Relaxed structures: R-3c AlF3(10-11) on P4/mmm Ca3BN3(110)

2 cells of AlF3(10-11) on 1 of Ca3BN3(110), with [01-1-1] along [1-10]; the film is strained by +1.4% and −4.8% in the plane and +1.1% along its normal. The learned potential PET-MAD placed the film on the substrate, for up to three pairs of terminations. DFT then relaxed up to 6 Å on each side of the interface, with the rest of the substrate held and the rest of the film rigid, and the same atoms of each slab alone.

The interface (20 Al, 9 B, 27 Ca, 60 F and 27 N atoms), relaxed in r2SCAN+rVV10:
143
Lattice="5.0128 0 0 0 8.0988 0 0 0 56" pbc="T T F"
Ca 2.508 2.194 7.233
B 0 4.04 7.241
Ca 2.509 5.897 7.234
N 5.007 2.688 7.289
N 0.003 5.391 7.297
N 2.503 8.093 7.344
Ca 0.003 8.097 7.37
Ca 0 2.271 9.745
B 2.507 4.05 9.749
Ca 0.002 5.825 9.746
N 2.504 2.705 9.755
N 2.509 5.395 9.759
N 0 8.097 9.757
Ca 2.507 8.096 9.791
Ca 0 0 12.256
N 2.506 0 12.256
Ca 2.506 2.25 12.256
N 0 2.703 12.256
B 0 4.049 12.256
N 0 5.396 12.256
Ca 2.506 5.848 12.256
N 0 0 14.762
Ca 2.506 0 14.762
Ca 0 2.25 14.762
N 2.506 2.703 14.762
B 2.506 4.049 14.762
N 2.506 5.396 14.762
Ca 0 5.848 14.762
Ca 0 0 17.268
N 2.506 0 17.268
Ca 2.506 2.25 17.268
N 0 2.703 17.268
B 0 4.049 17.268
N 0 5.396 17.268
Ca 2.506 5.848 17.268
N 0 0 19.775
Ca 2.506 0 19.775
Ca 0 2.25 19.775
N 2.506 2.703 19.775
B 2.506 4.049 19.775
N 2.506 5.396 19.775
Ca 0 5.848 19.775
Ca 0 0 22.281
N 2.506 0 22.281
Ca 2.506 2.25 22.281
N 0 2.703 22.281
B 0 4.049 22.281
N 0 5.396 22.281
Ca 2.506 5.848 22.281
N 2.561 5.249 24.61
Ca 0.019 5.874 24.633
B 2.494 3.91 24.731
Ca 2.521 0.002 24.807
N 0.029 0.066 24.931
Ca 4.968 2.305 24.947
N 2.436 2.569 24.864
N 0.181 5.483 26.827
B 4.877 4.256 27.152
Ca 2.537 5.301 27.193
Ca 0.095 7.723 27.33
N 4.412 3.075 27.532
N 2.668 7.61 27.629
Ca 2.561 1.771 27.712
F 1.734 3.534 28.564
F 0.416 1.311 28.972
F 2.796 5.509 29.339
Al 0.211 3.094 29.374
Al 2.688 7.232 29.434
F 2.758 0.9 29.977
F 0.197 4.869 29.967
F 3.737 3.002 30.366
F 1.191 7.147 30.367
F 3.871 7.014 30.775
F 1.227 2.743 30.861
Al 2.739 1.975 31.44
Al 0.23 5.999 31.364
F 4.251 1.207 32.039
F 1.724 5.247 32.017
F 4.207 4.932 32.33
F 1.763 0.831 32.382
F 0.23 7.091 32.83
F 2.734 3.061 32.854
Al 0.285 0.678 33.4
Al 2.779 4.753 33.399
F 0.361 2.378 33.956
F 2.857 6.439 33.952
F 3.828 0.537 34.438
F 1.321 4.586 34.438
F 1.333 0.204 34.782
F 3.839 4.253 34.782
Al 0.338 3.451 35.392
Al 2.844 7.501 35.392
F 1.851 2.652 36.001
F 4.357 6.701 36.001
F 4.37 2.321 36.356
F 1.864 6.37 36.356
F 2.834 0.458 36.825
F 0.328 4.508 36.825
Al 2.908 2.138 37.384
Al 0.401 6.187 37.384
F 2.97 3.818 37.937
F 0.464 7.868 37.937
F 1.45 1.956 38.42
F 3.957 6.005 38.42
F 3.968 1.623 38.764
F 1.462 5.672 38.764
Al 0.467 0.821 39.375
Al 2.973 4.87 39.375
F 1.98 0.022 39.983
F 4.486 4.071 39.983
F 1.992 3.74 40.338
F 4.499 7.79 40.338
F 0.456 1.878 40.807
F 2.963 5.927 40.807
Al 0.53 3.557 41.366
Al 3.036 7.606 41.366
F 3.099 1.188 41.92
F 0.593 5.238 41.92
F 4.086 3.375 42.403
F 1.579 7.424 42.403
F 1.59 3.042 42.746
F 4.097 7.091 42.746
Al 3.076 2.291 43.373
Al 0.597 6.283 43.366
F 4.601 1.478 43.856
F 2.054 5.578 44.246
F 2.114 1.102 44.346
F 4.569 5.206 44.32
F 0.427 7.395 44.724
F 3.103 3.366 44.837
Al 0.547 0.946 45.228
Al 3.293 5.087 45.574
F 0.757 2.612 45.775
F 4.064 0.99 46.234
F 3.26 6.753 46.27
F 1.29 0.195 46.698
F 4.564 4.498 46.727
F 2.057 4.656 46.825
Al 2.886 0.375 47.329
Al 0.958 3.411 47.328
F 2.347 2.145 47.623
F 0.236 3.12 48.776
F 3.302 7.887 48.792

The strained slab of R-3c AlF3(10-11) alone (20 Al and 60 F atoms), relaxed in r2SCAN+rVV10:
80
Lattice="5.0128 0 0 0 8.0988 0 0 0 34.56" pbc="T T F"
F 0.875 3.473 6.941
F 2.956 7.011 6.872
F 0.002 1.345 8.182
Al 0.202 3.029 8.374
Al 2.735 7.496 8.392
F 2.614 1.018 8.866
F 0.224 4.863 8.887
F 1.273 7.045 9.191
F 3.655 3.17 9.287
F 3.817 6.835 9.559
F 1.247 2.865 9.814
Al 0.273 5.969 10.235
Al 2.744 2.061 10.329
F 4.235 1.238 10.909
F 1.78 5.276 10.917
F 1.764 0.886 11.262
F 4.261 4.951 11.267
F 0.228 7.144 11.633
F 2.759 3.084 11.79
Al 0.293 0.714 12.276
Al 2.81 4.779 12.306
F 0.369 2.408 12.845
F 2.879 6.469 12.846
F 3.846 0.565 13.33
F 1.339 4.614 13.33
F 1.35 0.232 13.674
F 3.857 4.281 13.674
Al 0.356 3.479 14.285
Al 2.862 7.529 14.285
F 1.869 2.68 14.893
F 4.375 6.729 14.893
F 4.388 2.349 15.248
F 1.881 6.399 15.248
F 2.852 0.487 15.717
F 0.345 4.536 15.717
Al 2.925 2.166 16.276
Al 0.419 6.215 16.276
F 2.988 3.846 16.83
F 0.482 7.896 16.83
F 1.468 1.984 17.313
F 3.975 6.033 17.313
F 3.986 1.651 17.657
F 1.479 5.7 17.657
Al 0.485 0.849 18.267
Al 2.991 4.899 18.267
F 1.998 0.05 18.876
F 4.504 4.099 18.876
F 2.01 3.768 19.231
F 4.517 7.818 19.231
F 0.474 1.906 19.7
F 2.981 5.955 19.7
Al 0.548 3.585 20.259
Al 3.054 7.634 20.259
F 3.117 1.216 20.812
F 0.611 5.266 20.812
F 4.103 3.403 21.295
F 1.597 7.452 21.295
F 1.608 3.07 21.639
F 4.114 7.12 21.639
Al 3.094 2.319 22.266
Al 0.615 6.311 22.258
F 4.619 1.506 22.749
F 2.072 5.606 23.138
F 2.131 1.13 23.238
F 4.587 5.234 23.212
F 0.445 7.423 23.616
F 3.12 3.394 23.729
Al 0.564 0.974 24.121
Al 3.311 5.115 24.467
F 0.775 2.64 24.668
F 4.082 1.018 25.127
F 3.277 6.781 25.163
F 1.308 0.223 25.591
F 4.582 4.526 25.619
F 2.075 4.684 25.717
Al 2.904 0.403 26.222
Al 0.976 3.439 26.22
F 2.365 2.173 26.516
F 0.254 3.149 27.669
F 3.32 7.915 27.685
